Relaxed structures from a DFT study of one Co atom on free-standing monolayer 1H-WS2 with two neighbouring empty S columns

They can include metastable forms and reference structures, such as a clean host or a free molecule. Learned potentials proposed many of the starting structures, and made any amorphous part.

A slab (CoS50W27, net moment 1 μB), relaxed in r2SCAN+rVV10:
78
Lattice="14.2655 8.2362 0 -14.2655 8.2362 0 0 0 17" pbc="T T F"
S -2.343 4.021 6.849
S 8.759 6.885 6.849
S 12.039 6.994 6.788
S 3.956 9.604 6.849
S 7.15 9.609 6.848
S 10.392 9.623 6.834
S 2.36 12.415 6.835
S -0.723 12.464 6.841
S 0.746 3.968 6.875
S -5.546 4.122 6.851
S 3.923 4.063 6.868
S -0.797 6.829 6.86
S 2.358 6.818 6.857
S 5.547 6.847 6.857
S -10.439 6.878 6.875
S -7.171 6.875 6.862
S -3.959 6.856 6.856
S -12.085 9.479 6.884
S -8.778 9.6 6.87
S -5.548 9.621 6.862
S -2.356 9.637 6.858
S 0.784 9.615 6.853
S -7.13 12.353 6.859
S -3.909 12.405 6.857
S 5.534 12.363 6.857
W 13.441 8.049 8.325
W 0.625 2.132 8.434
W -2.256 2.175 8.393
W -7.142 5.036 8.415
W -3.949 5.005 8.409
W -0.797 4.964 8.415
W 2.344 4.972 8.422
W 5.532 5.01 8.415
W 8.746 5.056 8.408
W -8.779 7.777 8.427
W -5.556 7.779 8.416
W -2.372 7.781 8.414
W 0.785 7.763 8.413
W 3.95 7.762 8.411
W 7.153 7.778 8.409
W 10.382 7.81 8.394
W -10.387 10.47 8.43
W -7.152 10.52 8.418
W 2.368 10.539 8.403
W 5.549 10.521 8.41
W 8.748 10.527 8.406
W -3.942 10.557 8.412
W -0.77 10.579 8.411
W 3.934 13.287 8.421
W -2.293 13.374 8.395
W 0.839 13.411 8.39
W -12.071 7.658 8.461
S -2.348 4.011 9.962
S 0.738 3.989 9.978
S -5.54 4.116 9.968
S 3.931 4.074 9.976
S 7.143 4.123 9.968
S -0.798 6.831 9.967
S 2.36 6.828 9.972
S -10.409 6.868 9.996
S -7.16 6.87 9.976
S -3.957 6.851 9.969
S 5.55 6.853 9.966
S 8.772 6.888 9.961
S 12.102 7.028 9.982
S -12.057 9.508 10.006
S -8.764 9.603 9.978
S -5.542 9.623 9.969
S -2.356 9.64 9.968
S 0.789 9.618 9.963
S 3.952 9.607 9.965
S 7.154 9.61 9.967
S 10.401 9.62 9.96
S -3.9 12.416 9.953
S 2.336 12.401 9.96
S 5.538 12.353 9.974
S -0.722 12.496 9.971
Co 0.332 15.126 10.212

A slab (CoS50W27, net moment 1 μB), relaxed in r2SCAN+rVV10:
78
Lattice="14.2655 8.2362 0 -14.2655 8.2362 0 0 0 17" pbc="T T F"
S -2.335 4.073 6.835
S -3.971 6.862 6.849
S -2.369 9.625 6.848
S 10.431 9.616 6.84
S -3.924 12.381 6.849
S -0.737 12.427 6.834
S 2.31 12.434 6.849
S -2.19 15.167 6.788
S 2.167 1.268 6.883
S 0.736 3.994 6.875
S -5.548 4.109 6.853
S 3.925 4.072 6.869
S 7.132 4.122 6.859
S -0.793 6.849 6.857
S 2.368 6.826 6.862
S -10.456 6.899 6.875
S -7.182 6.871 6.857
S 5.557 6.859 6.861
S 8.788 6.886 6.857
S -8.786 9.603 6.867
S -5.563 9.617 6.857
S 0.796 9.61 6.851
S 3.957 9.617 6.856
S 7.167 9.615 6.857
S 5.515 12.369 6.86
W -0.576 15.854 8.325
W 3.874 2.244 8.43
W -2.233 2.258 8.389
W -7.151 5.035 8.412
W -3.955 5.019 8.402
W -0.792 5.001 8.42
W 2.345 4.982 8.426
W 5.534 5.019 8.418
W -12.107 7.713 8.433
W -8.788 7.781 8.422
W -5.569 7.777 8.41
W -2.381 7.783 8.41
W 0.79 7.771 8.415
W 3.958 7.773 8.415
W 7.171 7.781 8.412
W 10.435 7.8 8.395
W -7.162 10.523 8.415
W -3.954 10.543 8.409
W 5.552 10.528 8.414
W 8.775 10.517 8.41
W -0.776 10.55 8.405
W 2.359 10.551 8.409
W -5.515 13.284 8.408
W -2.312 13.324 8.394
W 3.9 13.301 8.415
W 0.754 13.434 8.393
W 0.597 2.19 8.461
S 2.206 1.278 10.005
S 0.743 4.025 9.995
S -5.543 4.112 9.963
S -2.358 4.059 9.96
S 3.934 4.082 9.978
S 7.141 4.126 9.968
S 2.369 6.838 9.975
S -10.443 6.882 9.978
S -7.173 6.867 9.971
S -3.97 6.856 9.965
S -0.799 6.857 9.974
S 5.562 6.863 9.969
S 8.802 6.888 9.953
S -8.772 9.605 9.975
S -5.556 9.617 9.966
S -2.367 9.629 9.967
S 0.794 9.618 9.968
S 3.953 9.622 9.969
S 7.169 9.613 9.968
S 10.46 9.601 9.971
S -3.915 12.39 9.96
S -0.735 12.435 9.96
S 2.298 12.435 9.961
S 5.516 12.368 9.967
S -2.13 15.204 9.983
Co -1 0.962 10.212
